Relaxed structures from a DFT study of interstitial H in amorphous InGaZnO4 (cooled at 270 K/ps)

They can include metastable forms and reference structures, such as a clean host or a free molecule. Learned potentials proposed many of the starting structures, and made any amorphous part.

A periodic cell (24 Ga, 1 H, 24 In, 96 O and 24 Zn atoms, charge -1), relaxed in r2SCAN:
169
Lattice="12.9055 0 0 0 12.9055 0 0 0 12.9055" pbc="T T T"
Zn 11.812 1.972 0.092
O 6.1 9.674 0.081
Zn 11.046 11.149 0.088
In 10.263 7.749 0.309
O 0.589 1.015 0.397
Ga 4.016 2.886 0.396
O 2.995 9.948 0.72
Zn 1.434 11.351 0.744
In 3.788 6.33 0.83
In 0.503 7.048 0.914
O 10.606 5.732 1.032
O 12.621 10.651 0.986
O 5.507 12.459 0.978
O 1.043 5.013 1.145
O 8.083 3.993 1.153
O 8.489 8.595 1.222
O 9.294 11.269 1.217
O 5.489 2.754 1.621
In 9.713 0.431 1.738
O 10.691 2.441 1.784
Zn 9.835 4.177 1.875
O 11.74 7.994 1.877
In 6.528 8.666 1.939
Ga 1.406 1.297 2.01
O 2.975 2.376 1.971
O 4.635 7.84 2.093
Ga 3.159 9.027 2.315
O 1.943 12.482 2.284
Ga 6.871 3.657 2.399
O 1.915 7.662 2.434
O 3.777 5.224 2.62
Zn 12.32 9.727 2.623
Zn 6.465 12.051 2.641
Zn 9.098 9.966 2.713
In 1.921 4.261 2.893
O 8.081 0.227 3.014
Zn 10.809 6.631 3.022
O 0.599 2.585 3.054
O 11.285 0.225 3.218
O 7.13 10.271 3.212
In 4.636 1.886 3.297
O 6.569 5.149 3.443
O 3.799 10.072 3.649
O 9.58 5.1 3.652
In 11.595 2.284 3.786
O 4.931 12.813 3.83
In 4.786 6.499 3.925
O 6.629 7.611 3.928
O 9.259 7.723 3.858
O 10.726 10.205 3.891
O 6.861 2.541 3.971
Ga 8.061 6.246 4.043
O 0.798 9.574 3.954
In 2.932 11.905 3.956
Ga 8.127 1.218 4.541
O 12.101 7.164 4.548
In 1.412 7.533 4.518
O 1.617 5.382 4.637
Ga 11.079 11.918 4.55
O 9.633 2.288 4.732
O 4.218 3.086 4.912
O 2.322 0.742 4.953
O 3.572 7.819 5.125
In 6.893 9.237 5.194
O 11.761 4.138 5.295
In 6.143 3.968 5.435
In 10.367 8.553 5.396
O 12.735 11.807 5.457
In 9.634 4.153 5.718
Ga 3.758 9.574 5.711
Ga 0.712 10.176 5.667
Zn 5.456 12.36 5.664
O 9.907 12.699 5.728
O 12.584 1.813 5.795
O 7.911 5.378 5.773
Ga 12.053 5.886 5.846
O 7.201 0.332 5.917
Ga 0.821 0.369 5.944
O 4.886 5.571 5.881
O 8.711 9.821 5.936
O 5.38 10.468 5.913
O 2.43 10.878 5.894
Zn 2.929 4.946 5.998
Zn 3.288 1.958 6.168
O 10.466 6.612 6.622
Zn 10.692 1.353 6.7
O 12.055 9.336 6.676
Ga 0.227 3.402 6.763
In 8.554 11.665 6.909
O 2.164 3.34 6.998
O 6.578 7.944 6.969
H 12.522 8.522 6.966
O 4.602 0.591 7.145
O 6.65 2.938 7.119
O 0.189 5.253 7.227
O 9.957 3.001 7.429
Zn 7.982 6.471 7.373
In 4.767 7.014 7.521
Zn 1.845 7.699 7.523
O 1.589 0.463 7.642
Ga 6.442 1.201 7.708
O 2.963 6.029 7.717
O 3.636 8.879 7.668
O 11.755 0.326 7.962
Ga 3.276 0.101 8.395
O 7.407 12.65 8.386
Zn 11.258 9.842 8.483
O 9.661 10.919 8.48
O 12.674 2.897 8.551
Zn 10.486 6.786 8.56
O 8.677 7.861 8.59
Ga 0.265 1.156 8.787
Zn 2.848 4.328 8.767
O 7.989 5.15 8.818
Ga 7.014 8.627 8.825
O 6.098 10.321 8.911
Zn 6.644 3.76 8.963
O 0.636 7.402 8.964
Ga 0.236 5.623 9.076
Ga 4.262 9.905 9.1
O 3.054 11.321 9.087
In 10.635 3.213 9.379
O 6.256 1.864 9.472
O 5.597 7.555 9.479
In 10.688 12.37 9.525
O 11.352 5.292 9.574
O 11.102 8.293 9.552
O 3.207 1.309 9.73
O 4.561 4.052 9.654
O 12.204 10.99 9.732
Ga 6.951 11.724 9.911
O 10.1 1.323 10.098
O 1.499 4.772 10.077
Ga 4.646 2.247 10.27
In 1.256 11.29 10.318
O 0.606 0.454 10.436
Zn 9.405 8.468 10.458
Ga 8.332 5.369 10.613
Zn 12.736 8.24 10.589
O 7.465 8.983 10.804
O 4.244 9.489 10.963
O 9.489 3.912 11.115
O 8.418 11.761 11.051
O 6.853 4.444 11.197
Zn 5.078 5.22 11.214
O 1.148 9.472 11.162
O 5.689 12.262 11.17
O 9.331 6.667 11.44
Ga 5.773 8.355 11.369
Zn 9.169 0.632 11.598
Ga 1.75 0.926 11.806
In 11.074 5.194 11.872
Zn 2.665 8.717 11.929
O 5.1 2.008 12.045
O 12.334 3.535 11.954
O 2.526 2.509 12.098
In 1.456 4.308 12.094
O 12.171 7.032 12.082
O 10.159 9.534 12.065
O 2.471 12.107 12.054
Zn 7.842 3.222 12.323
O 5.284 6.862 12.265
Ga 6.189 0.602 12.524
In 8.186 10.237 12.55
O 3.773 4.585 12.611
O 2.217 7.02 12.573
In 4.463 11.117 12.554
O 10.726 0.268 12.771
O 7.847 1.326 12.775

A periodic cell (24 Ga, 1 H, 24 In, 96 O and 24 Zn atoms, charge -1), relaxed in HSE06:
169
Lattice="12.9055 0 0 0 12.9055 0 0 0 12.9055" pbc="T T T"
Zn 11.792 1.963 0.099
O 6.084 9.66 0.094
Zn 11.019 11.129 0.12
In 10.25 7.722 0.319
O 0.576 1.018 0.407
Ga 4.019 2.878 0.407
In 3.797 6.325 0.826
O 2.998 9.963 0.75
Zn 1.422 11.342 0.764
In 0.505 7.036 0.932
O 10.58 5.717 1.013
O 12.6 10.659 1.014
O 5.526 12.445 0.952
O 1.05 5.009 1.131
O 8.065 3.944 1.159
O 8.47 8.575 1.236
O 9.258 11.263 1.21
O 5.471 2.747 1.65
In 9.687 0.426 1.713
O 10.669 2.431 1.781
Zn 9.81 4.176 1.873
O 11.726 7.965 1.872
Ga 1.405 1.308 2.013
O 2.969 2.385 1.987
In 6.514 8.665 1.953
O 4.626 7.842 2.097
Ga 3.137 9.011 2.332
O 1.943 12.498 2.287
Ga 6.855 3.657 2.411
O 1.886 7.662 2.477
O 3.776 5.236 2.613
Zn 12.301 9.697 2.628
Zn 6.46 12.055 2.632
Zn 9.07 9.97 2.708
In 1.916 4.278 2.88
O 8.072 0.247 2.998
O 0.578 2.606 3.022
Zn 10.796 6.628 3.047
O 11.242 0.217 3.201
O 7.109 10.265 3.216
In 4.617 1.888 3.313
O 6.568 5.152 3.448
O 9.567 5.094 3.651
O 3.748 10.078 3.659
In 11.591 2.255 3.751
O 4.917 12.82 3.828
In 4.785 6.498 3.921
O 6.623 7.611 3.935
O 9.244 7.712 3.889
O 10.696 10.212 3.895
O 6.871 2.557 3.986
O 0.775 9.567 3.955
In 2.918 11.916 3.958
Ga 8.054 6.238 4.058
Ga 8.123 1.224 4.531
Ga 11.062 11.924 4.541
O 1.633 5.375 4.617
O 12.07 7.17 4.563
In 1.399 7.531 4.572
O 9.648 2.274 4.723
O 2.294 0.737 4.945
O 4.234 3.058 4.935
O 3.613 7.819 5.132
In 6.883 9.229 5.207
O 11.734 4.19 5.347
In 6.137 3.963 5.446
In 10.346 8.578 5.396
O 12.73 11.846 5.422
Ga 0.689 10.219 5.631
O 12.598 1.869 5.744
In 9.624 4.122 5.704
Ga 3.737 9.579 5.707
Zn 5.476 12.354 5.656
O 7.929 5.36 5.78
O 9.93 12.699 5.754
O 7.224 0.325 5.908
O 4.892 5.565 5.867
Ga 12.004 5.937 5.896
O 5.369 10.459 5.891
O 2.404 10.875 5.892
Ga 0.793 0.401 5.964
Zn 2.928 4.95 5.994
O 8.688 9.834 5.954
Zn 3.247 1.951 6.171
O 12.064 9.365 6.633
Zn 10.731 1.378 6.67
Ga 0.215 3.46 6.738
O 10.449 6.699 6.662
H 12.551 8.543 6.848
In 8.572 11.675 6.925
O 2.145 3.365 6.987
O 6.584 7.928 6.976
O 4.629 0.583 7.139
O 6.661 2.93 7.114
O 0.184 5.304 7.242
O 9.958 2.995 7.43
Zn 8.004 6.478 7.377
In 4.744 7.049 7.471
Zn 1.788 7.649 7.504
O 1.675 0.536 7.61
Ga 6.447 1.195 7.704
O 2.983 6.025 7.713
O 3.622 8.888 7.658
O 11.917 0.401 7.877
Ga 3.327 0.092 8.396
O 7.375 12.618 8.374
O 12.687 2.944 8.537
Zn 11.285 9.825 8.467
O 9.758 11.004 8.458
Zn 10.498 6.804 8.603
O 8.669 7.878 8.617
Ga 0.388 1.244 8.775
Zn 2.87 4.355 8.782
O 7.982 5.161 8.824
Ga 6.995 8.6 8.85
O 6.094 10.295 8.927
Zn 6.644 3.76 8.951
O 0.691 7.371 9.048
Ga 0.248 5.606 9.105
Ga 4.266 9.866 9.105
O 3.085 11.317 9.084
In 10.646 3.205 9.367
In 10.882 12.425 9.414
O 6.273 1.86 9.465
O 5.536 7.585 9.463
O 11.359 5.285 9.582
O 11.115 8.318 9.576
O 12.33 11.008 9.591
O 3.24 1.312 9.713
O 4.579 4.039 9.662
Ga 6.908 11.714 9.91
O 10.169 1.285 10.068
O 1.504 4.736 10.098
Ga 4.671 2.239 10.274
In 1.316 11.29 10.306
O 0.64 0.471 10.408
Zn 9.401 8.459 10.476
Ga 8.348 5.348 10.611
Zn 12.754 8.233 10.62
O 7.44 8.931 10.829
O 4.225 9.488 10.977
O 9.51 3.894 11.091
O 8.329 11.708 11.079
O 5.633 12.266 11.15
O 6.874 4.44 11.208
Zn 5.092 5.192 11.235
O 1.111 9.52 11.224
O 9.349 6.643 11.432
Ga 5.742 8.345 11.376
Zn 9.184 0.535 11.53
Ga 1.732 0.91 11.831
In 11.08 5.188 11.872
O 12.332 3.534 11.969
Zn 2.635 8.752 11.961
O 5.11 2.012 12.054
O 2.526 2.482 12.124
In 1.45 4.265 12.104
O 12.176 7.014 12.106
O 10.134 9.506 12.093
O 2.459 12.101 12.06
Zn 7.851 3.194 12.316
O 5.277 6.847 12.268
Ga 6.193 0.585 12.492
O 3.765 4.572 12.621
O 2.227 7.058 12.627
In 8.161 10.199 12.558
In 4.461 11.11 12.565
O 7.859 1.292 12.693
O 10.705 0.251 12.769

A periodic cell (24 Ga, 1 H, 24 In, 96 O and 24 Zn atoms, charge -1), relaxed in r2SCAN:
169
Lattice="12.9055 0 0 0 12.9055 0 0 0 12.9055" pbc="T T T"
O 6.033 9.618 0.09
Zn 11.005 11.14 0.076
O 0.561 0.813 0.265
In 10.215 7.701 0.372
Ga 4.06 2.833 0.465
O 2.898 9.914 0.588
Zn 1.302 11.479 0.686
In 3.677 6.322 0.806
In 0.452 6.998 0.91
O 12.598 10.516 0.895
O 5.491 12.389 0.926
O 10.596 5.678 1.01
O 8.02 3.924 1.15
O 1.147 5.025 1.095
O 9.216 11.292 1.113
O 8.466 8.592 1.294
In 9.5 0.48 1.478
O 10.604 2.382 1.55
O 5.472 2.728 1.727
Ga 1.432 1.316 1.814
Zn 9.794 4.15 1.826
O 11.699 7.93 1.943
In 6.49 8.716 1.998
O 2.975 2.398 2.06
O 4.597 7.858 2.055
Ga 3.122 9.065 2.219
O 1.962 12.513 2.208
O 1.888 7.68 2.335
Ga 6.849 3.679 2.455
O 3.76 5.226 2.6
Zn 12.315 9.698 2.612
Zn 9.056 10.099 2.675
Zn 6.353 12.063 2.665
O 0.509 2.602 2.788
O 7.967 0.278 2.919
In 1.904 4.236 2.872
O 11.13 0.102 2.975
Zn 10.768 6.705 3.168
O 7.125 10.316 3.244
In 4.597 1.915 3.424
O 6.562 5.205 3.45
In 11.565 2.075 3.496
O 3.725 10.171 3.522
O 9.534 5.169 3.576
O 10.675 10.241 3.797
In 4.77 6.536 3.865
O 4.861 12.83 3.891
O 6.596 7.676 3.977
O 0.735 9.508 4.001
In 2.77 11.967 3.998
O 6.862 2.6 4.051
Ga 8.02 6.306 4.107
O 9.235 7.76 4.089
O 9.646 2.3 4.421
In 1.376 7.507 4.406
Ga 8.133 1.202 4.481
Ga 11.097 11.937 4.451
O 1.633 5.376 4.621
O 12.114 7.247 4.642
O 2.205 0.795 4.981
O 3.471 7.852 4.954
O 4.206 3.112 5.055
O 12.824 11.935 5.202
In 7.003 9.262 5.288
O 11.703 4.378 5.355
O 12.549 1.976 5.525
In 6.156 4.006 5.513
In 9.611 4.071 5.496
In 10.404 8.768 5.485
Ga 3.767 9.612 5.498
Ga 0.566 10.184 5.708
Zn 5.527 12.359 5.689
O 9.984 12.788 5.668
O 7.944 5.343 5.796
O 4.918 5.66 5.826
O 5.387 10.454 5.808
O 2.374 10.83 5.837
O 7.251 0.407 5.934
Zn 3.034 4.909 5.923
Ga 11.874 6.092 6.007
Ga 0.677 0.479 6.065
O 8.729 9.971 6.105
Zn 3.188 1.918 6.237
Ga 0.2 3.623 6.434
Zn 10.837 1.407 6.612
O 1.321 8.416 6.618
O 11.865 9.741 6.556
O 10.345 6.79 6.77
O 2.051 3.449 6.877
H 2.214 8.727 6.914
O 6.759 7.874 7.029
In 8.789 11.809 7.078
O 4.649 0.554 7.224
O 9.773 2.882 7.209
O 6.54 2.995 7.239
O 0.21 5.535 7.244
Zn 8.262 6.431 7.409
In 4.837 7.04 7.489
O 3.794 8.875 7.539
O 1.859 0.828 7.614
O 12.253 0.567 7.688
Ga 6.449 1.206 7.722
O 3.104 5.921 7.75
Zn 1.49 6.992 7.918
O 12.526 3.203 8.242
Zn 11.467 9.989 8.422
O 7.353 12.599 8.374
Ga 3.328 0.044 8.476
O 10.066 11.334 8.62
Ga 0.577 1.692 8.708
Zn 10.681 6.856 8.692
Zn 2.927 4.297 8.77
O 8.79 7.816 8.775
O 8.281 4.951 8.862
Ga 7.083 8.511 8.918
O 6.167 10.215 8.915
Ga 4.337 9.848 9.004
O 3.101 11.23 9.019
Zn 6.637 3.752 9.07
In 10.062 3.343 9.192
Ga 0.099 4.916 9.151
O 6.301 1.795 9.536
O 5.651 7.405 9.478
O 11.379 8.413 9.531
In 11.412 12.713 9.495
O 11.2 5.169 9.601
O 0.827 6.597 9.628
O 12.645 11.093 9.56
O 4.575 3.941 9.706
O 10.084 1.35 9.836
O 3.221 1.15 9.938
Ga 6.843 11.694 9.886
O 1.484 3.961 9.984
O 0.362 0.93 10.335
Ga 4.692 2.148 10.347
In 1.483 10.601 10.393
Zn 9.591 8.497 10.475
Zn 0.004 7.976 10.645
Ga 8.348 5.391 10.685
O 7.444 8.838 10.875
O 4.231 9.399 10.885
O 6.839 4.452 11.145
O 8.204 11.687 11.097
O 5.541 12.267 11.108
O 9.417 3.86 11.221
Zn 5.042 5.174 11.232
Zn 9.157 0.473 11.273
Ga 5.726 8.282 11.389
O 9.391 6.663 11.451
Ga 1.746 0.835 11.569
Zn 2.469 8.726 11.773
In 11.064 5.118 11.908
O 2.334 11.982 11.88
O 12.381 3.534 12.014
O 5.227 2.034 12.112
In 1.517 4.12 12.096
O 12.097 7.048 12.144
O 10.128 9.484 12.087
O 2.542 2.294 12.319
Zn 7.804 3.147 12.317
O 5.206 6.795 12.274
O 10.694 0.178 12.518
Ga 6.228 0.506 12.487
O 2.151 7.056 12.501
In 8.122 10.148 12.53
In 4.414 11.054 12.508
O 3.721 4.513 12.612
O 7.928 1.209 12.665
Zn 11.815 1.837 12.807

A periodic cell (24 Ga, 1 H, 24 In, 96 O and 24 Zn atoms, charge -1), relaxed in HSE06:
169
Lattice="12.9055 0 0 0 12.9055 0 0 0 12.9055" pbc="T T T"
O 6.053 9.615 0.087
Zn 10.999 11.128 0.096
O 0.566 0.845 0.277
In 10.209 7.684 0.376
Ga 4.053 2.836 0.459
O 2.925 9.938 0.589
Zn 1.315 11.485 0.694
In 3.697 6.332 0.791
In 0.465 7.006 0.903
O 12.604 10.528 0.909
O 5.5 12.382 0.911
O 10.565 5.672 0.991
O 1.135 5.032 1.09
O 9.204 11.287 1.118
O 8.011 3.908 1.164
O 8.467 8.577 1.299
In 9.511 0.468 1.502
O 10.597 2.378 1.59
O 5.452 2.736 1.735
Ga 1.424 1.329 1.833
Zn 9.78 4.154 1.837
O 11.701 7.908 1.932
O 4.609 7.866 2.048
In 6.499 8.711 1.991
O 2.965 2.412 2.057
Ga 3.132 9.065 2.207
O 1.946 12.529 2.223
O 1.878 7.707 2.33
Ga 6.832 3.683 2.457
O 3.75 5.258 2.586
Zn 12.308 9.68 2.611
Zn 9.049 10.091 2.674
Zn 6.358 12.065 2.656
O 0.505 2.616 2.804
O 7.97 0.291 2.918
In 1.902 4.255 2.856
O 11.123 0.105 3.004
Zn 10.774 6.705 3.187
O 7.117 10.305 3.234
In 4.582 1.917 3.416
In 11.567 2.068 3.509
O 6.561 5.208 3.452
O 3.705 10.179 3.513
O 9.54 5.161 3.592
O 10.667 10.237 3.805
In 4.775 6.54 3.858
O 4.853 12.843 3.88
O 6.604 7.671 3.968
O 0.721 9.497 4.006
In 2.769 11.97 3.991
O 6.863 2.613 4.05
Ga 8.025 6.293 4.115
O 9.241 7.743 4.111
In 1.38 7.512 4.391
Ga 8.118 1.217 4.478
O 9.654 2.284 4.466
Ga 11.093 11.926 4.466
O 1.649 5.392 4.595
O 12.128 7.229 4.644
O 3.477 7.858 4.934
O 2.2 0.784 4.976
O 4.213 3.102 5.043
O 12.814 11.925 5.223
In 6.995 9.252 5.279
O 11.699 4.374 5.384
O 12.552 1.975 5.528
In 6.146 4.003 5.511
In 9.617 4.064 5.512
In 10.396 8.766 5.492
Ga 3.761 9.617 5.472
Ga 0.563 10.173 5.704
Zn 5.523 12.356 5.678
O 9.989 12.763 5.69
O 7.949 5.322 5.794
O 4.917 5.66 5.814
O 5.386 10.445 5.777
O 2.371 10.827 5.817
O 7.248 0.404 5.923
Zn 3.024 4.913 5.92
Ga 11.88 6.09 6.013
Ga 0.676 0.475 6.057
O 8.713 9.962 6.098
Zn 3.177 1.92 6.223
Ga 0.198 3.617 6.455
Zn 10.829 1.407 6.595
O 1.335 8.424 6.603
O 11.866 9.715 6.554
O 10.357 6.792 6.775
O 2.053 3.45 6.868
H 2.222 8.739 6.9
O 6.746 7.868 7.016
In 8.781 11.792 7.072
O 4.649 0.547 7.214
O 9.802 2.896 7.233
O 6.537 2.985 7.222
O 0.219 5.53 7.242
Zn 8.253 6.417 7.409
In 4.829 7.056 7.47
O 3.795 8.882 7.535
O 1.857 0.814 7.603
O 12.253 0.575 7.683
Ga 6.443 1.198 7.71
O 3.117 5.925 7.744
Zn 1.503 6.997 7.899
O 12.565 3.203 8.264
Zn 11.466 9.989 8.422
O 7.352 12.59 8.36
Ga 3.331 0.046 8.467
O 10.068 11.343 8.598
Ga 0.58 1.669 8.698
Zn 10.668 6.855 8.7
Zn 2.94 4.322 8.795
O 8.764 7.795 8.77
O 8.276 4.937 8.863
Ga 7.072 8.507 8.903
O 6.169 10.214 8.913
Ga 4.34 9.847 9.002
O 3.111 11.235 9.017
Zn 6.641 3.738 9.059
In 10.091 3.326 9.21
Ga 0.105 4.943 9.153
O 6.296 1.789 9.52
O 5.632 7.428 9.46
O 11.332 8.426 9.542
In 11.413 12.707 9.46
O 11.205 5.16 9.601
O 0.789 6.648 9.593
O 12.644 11.098 9.563
O 4.59 3.938 9.71
O 3.23 1.161 9.915
O 10.115 1.34 9.863
Ga 6.855 11.689 9.881
O 1.496 4.048 10.018
O 0.376 0.927 10.327
Ga 4.697 2.145 10.341
In 1.489 10.627 10.387
Zn 9.557 8.482 10.488
Zn 12.862 7.984 10.646
Ga 8.36 5.371 10.677
O 7.444 8.837 10.867
O 4.246 9.41 10.886
O 8.213 11.669 11.091
O 5.557 12.258 11.107
O 9.433 3.852 11.214
O 6.856 4.446 11.155
Zn 9.171 0.455 11.296
Zn 5.06 5.156 11.251
O 9.39 6.648 11.446
Ga 5.731 8.282 11.374
Ga 1.733 0.842 11.582
Zn 2.483 8.748 11.779
In 11.064 5.119 11.911
O 2.325 11.995 11.879
O 12.375 3.544 12.033
O 5.212 2.024 12.11
In 1.505 4.113 12.112
O 10.117 9.464 12.111
O 12.099 7.034 12.154
O 2.542 2.306 12.303
Zn 7.819 3.146 12.325
O 5.214 6.8 12.265
Ga 6.226 0.508 12.479
O 2.167 7.084 12.523
In 8.126 10.143 12.532
In 4.439 11.049 12.502
O 10.683 0.182 12.568
O 3.721 4.518 12.621
O 7.919 1.206 12.651
Zn 11.805 1.848 12.838

A periodic cell (24 Ga, 24 In, 96 O and 24 Zn atoms), relaxed in r2SCAN:
168
Lattice="12.9055 0 0 0 12.9055 0 0 0 12.9055" pbc="T T T"
O 6.02 9.588 0.025
Zn 11.739 2.006 0.112
Zn 10.997 11.13 0.116
In 10.143 7.713 0.334
O 0.495 1.006 0.43
Ga 3.986 2.813 0.394
O 2.855 9.704 0.367
O 12.616 10.456 0.812
Zn 1.423 11.214 0.773
O 10.598 5.689 0.928
In 3.489 6.224 0.897
In 0.346 6.986 0.873
O 5.552 12.397 0.886
O 8.084 3.917 1.174
O 1.062 4.99 1.181
O 8.396 8.6 1.238
O 9.263 11.254 1.187
O 5.437 2.736 1.636
In 9.654 0.43 1.693
O 10.66 2.436 1.769
Zn 9.828 4.198 1.886
O 4.636 7.701 1.947
O 11.645 7.938 1.911
Ga 1.374 1.23 2.043
O 2.925 2.324 1.963
In 6.411 8.772 2.014
Ga 3.189 8.974 2.096
O 1.939 7.596 2.204
O 1.912 12.404 2.223
Ga 6.833 3.644 2.394
Zn 12.276 9.707 2.566
Zn 6.431 12.065 2.618
O 3.716 5.156 2.682
Zn 9.063 9.989 2.714
O 4.096 10.324 2.819
O 8.046 0.27 2.983
In 1.87 4.193 2.964
O 0.547 2.533 3.07
O 11.207 0.193 3.18
Zn 10.808 6.676 3.162
In 4.575 1.899 3.342
O 7.15 10.314 3.255
O 6.582 5.169 3.427
O 9.63 5.146 3.651
In 11.538 2.198 3.787
O 0.83 9.546 3.794
O 10.703 10.237 3.801
In 3.067 11.803 3.825
O 4.995 12.839 3.823
In 4.805 6.515 3.854
O 6.627 7.649 3.94
O 6.808 2.554 3.977
O 9.253 7.765 3.97
Ga 8.071 6.268 4.062
In 1.425 7.537 4.316
Ga 8.091 1.25 4.524
O 12.156 7.187 4.598
Ga 11.123 11.897 4.552
O 2.441 0.793 4.742
O 9.602 2.33 4.696
O 1.594 5.429 4.656
O 3.561 8.017 4.688
O 4.192 3.169 4.923
In 6.871 9.274 5.249
O 12.88 11.87 5.194
In 6.137 4.011 5.417
In 10.396 8.674 5.431
O 11.825 4.207 5.458
Ga 0.642 10.118 5.562
Zn 5.542 12.267 5.626
Ga 0.937 0.403 5.731
O 2.454 10.916 5.652
O 12.625 1.812 5.786
In 9.679 4.128 5.79
O 7.932 5.341 5.761
O 5.206 10.387 5.798
O 10.06 12.689 5.831
O 7.27 0.305 5.923
O 4.878 5.654 5.853
Ga 3.534 9.433 5.899
Zn 2.94 5.012 5.989
Ga 12.075 5.991 5.957
Zn 3.254 1.983 6.114
O 8.675 9.877 6.064
O 1.478 8.531 6.252
O 11.877 9.699 6.435
O 10.402 6.551 6.634
Zn 10.893 1.256 6.841
Ga 0.222 3.504 6.759
O 4.716 0.595 7.043
O 2.145 3.404 6.956
O 6.612 7.925 6.988
O 6.709 2.939 7.059
In 8.794 11.673 7.102
Zn 8.049 6.481 7.324
O 1.78 0.549 7.434
O 0.25 5.449 7.358
O 10.046 2.903 7.475
Ga 6.538 1.182 7.624
In 4.867 6.915 7.607
O 3.737 8.792 7.706
O 3.018 6.024 7.774
Zn 1.884 7.676 7.879
O 12.062 0.128 7.99
Ga 3.417 0.128 8.253
Zn 11.426 9.777 8.252
O 7.498 12.658 8.416
O 12.729 2.863 8.506
Zn 10.491 6.725 8.555
O 8.725 7.851 8.594
Ga 0.509 1.188 8.656
Zn 2.833 4.275 8.739
O 9.981 10.989 8.716
O 7.809 5.2 8.802
Ga 7.074 8.601 8.827
Zn 6.567 3.743 8.877
O 6.194 10.317 8.855
O 3.17 11.315 8.897
Ga 4.396 9.9 9.019
Ga 0.3 5.724 9.231
O 6.233 1.849 9.402
In 10.732 3.136 9.434
O 11.154 8.296 9.387
O 0.945 7.457 9.503
O 5.643 7.568 9.492
O 3.193 1.287 9.616
O 4.552 4.019 9.643
O 11.406 5.298 9.604
In 11.253 12.264 9.727
Ga 6.911 11.752 9.908
O 10.357 1.176 10.099
O 1.501 4.653 10.07
O 12.678 10.481 10.052
Ga 4.628 2.202 10.238
In 1.593 11.344 10.249
O 0.615 0.37 10.341
Zn 9.476 8.496 10.403
Ga 8.255 5.374 10.574
Zn 12.57 8.411 10.656
O 7.463 8.931 10.813
O 4.127 9.502 10.828
O 9.425 3.89 11.005
O 8.257 11.751 11.147
O 5.542 12.231 11.079
Zn 4.967 5.209 11.225
Ga 5.764 8.341 11.345
O 6.792 4.597 11.354
O 9.314 6.663 11.362
Zn 9.187 0.565 11.469
Zn 2.966 8.236 11.738
In 11.001 5.21 11.807
Ga 1.606 0.896 11.865
O 12.284 3.54 11.917
O 5.075 1.976 12.015
O 4.736 6.999 12.044
O 10.122 9.5 12.036
O 2.415 12.072 12.039
O 2.481 2.437 12.065
In 1.433 4.273 12.099
O 12.04 7.177 12.064
Zn 7.773 3.231 12.314
Ga 6.187 0.544 12.417
O 1.967 6.83 12.401
O 7.834 1.32 12.605
O 3.72 4.524 12.637
In 8.141 10.191 12.552
In 4.426 11.038 12.593
O 10.71 0.229 12.738
